Relaxed point defects in Ti2Si (I4/mcm)

Each is one defect in a periodic cell, named by the atoms that it adds and removes. Nearby atoms may have rearranged, and its site needn't be the most stable one. Unless it was free, the lattice is the bulk crystal's, which may come from another functional.

Na in place of one Ti atom (NaSi16Ti31, net moment 1.7 μB), relaxed in r2SCAN:
48
Lattice="0 0 9.8385 6.134 -6.134 -4.9193 6.134 6.134 4.9193" pbc="T T T"
Ti 7.098 -4.036 -2.398
Si 3.065 -3.062 -1.225
Ti 5.195 -4.008 0.002
Ti 7.086 -2.117 0.002
Ti 4.022 -0.935 0.002
Ti 10.162 -0.932 0.002
Si 3.065 -3.062 1.228
Si 0.018 0.01 1.233
Si 6.138 0.023 1.225
Ti 7.098 -4.037 2.402
Ti 5.167 -2.105 2.402
Ti 8.276 -0.927 2.421
Ti 2.12 -0.949 2.461
Ti 4.012 0.942 2.462
Ti 10.15 0.946 2.463
Ti 7.083 2.136 2.456
Si 3.079 -3.051 3.69
Si 0.008 -0.004 3.695
Si 6.133 0.028 3.666
Si 3.092 3.069 3.698
Ti 5.088 -4.115 4.921
Na 7.031 -2.172 4.921
Ti 4.004 -0.922 4.921
Ti 10.175 -0.942 4.921
Ti 2.134 0.953 4.921
Ti 8.262 0.972 4.921
Ti 5.207 2.113 4.921
Ti 7.078 4.01 4.921
Si 0.008 -0.005 6.148
Si 3.092 3.069 6.144
Si 3.08 -3.051 6.153
Si 6.133 0.028 6.177
Ti 5.167 -2.105 7.441
Ti 2.121 -0.949 7.381
Ti 8.276 -0.927 7.422
Ti 4.012 0.943 7.381
Ti 10.15 0.946 7.379
Ti 7.083 2.136 7.386
Ti 5.205 4.014 7.376
Si 0.018 0.01 8.609
Si 6.138 0.023 8.617
Si 3.097 3.063 8.585
Ti 2.147 0.934 9.84
Ti 8.271 0.96 9.84
Ti 5.182 2.138 9.84
Ti 7.08 4.009 9.84
Si 3.097 3.063 11.096
Ti 5.206 4.014 12.305

Na in place of one Si atom (NaSi15Ti32), relaxed in r2SCAN:
48
Lattice="0 0 9.8385 6.134 -6.134 -4.9193 6.134 6.134 4.9193" pbc="T T T"
Ti 7.099 -3.954 -2.355
Si 3.08 -3.054 -1.23
Ti 10.088 -0.965 -0.104
Ti 5.19 -4 -0.006
Ti 7.091 -2.117 -0.004
Ti 4.001 -0.933 -0.003
Si 3.058 -3.058 1.23
Na 0 0 1.23
Si 6.134 0 1.23
Ti 7.078 -4 2.466
Ti 5.177 -2.117 2.464
Ti 8.267 -0.933 2.462
Ti 4.001 0.933 2.462
Ti 7.091 2.117 2.464
Ti 2.18 -0.965 2.564
Ti 10.088 0.965 2.564
Si 9.188 -3.054 3.689
Si 6.134 0 3.689
Si 3.08 3.054 3.689
Si 0 0 3.753
Ti 5.169 -3.954 4.815
Ti 7.099 3.954 4.815
Ti 7.067 -2.133 4.916
Ti 4.017 -0.957 4.915
Ti 10.134 -0.944 4.913
Ti 2.134 0.944 4.913
Ti 8.251 0.957 4.915
Ti 5.201 2.133 4.916
Si 3.076 -3.076 6.149
Si 0 0 6.149
Si 6.134 0 6.149
Si 3.076 3.076 6.149
Ti 5.201 -2.133 7.382
Ti 8.251 -0.957 7.383
Ti 2.134 -0.944 7.385
Ti 10.134 0.944 7.385
Ti 4.017 0.957 7.383
Ti 7.067 2.133 7.382
Ti 5.169 3.954 7.483
Si 0 0 8.546
Si 6.134 0 8.609
Si 9.188 3.054 8.609
Ti 2.18 0.965 9.734
Ti 8.267 0.933 9.836
Ti 5.177 2.117 9.835
Ti 7.078 4 9.833
Si 3.058 3.058 11.068
Ti 5.19 4 12.304
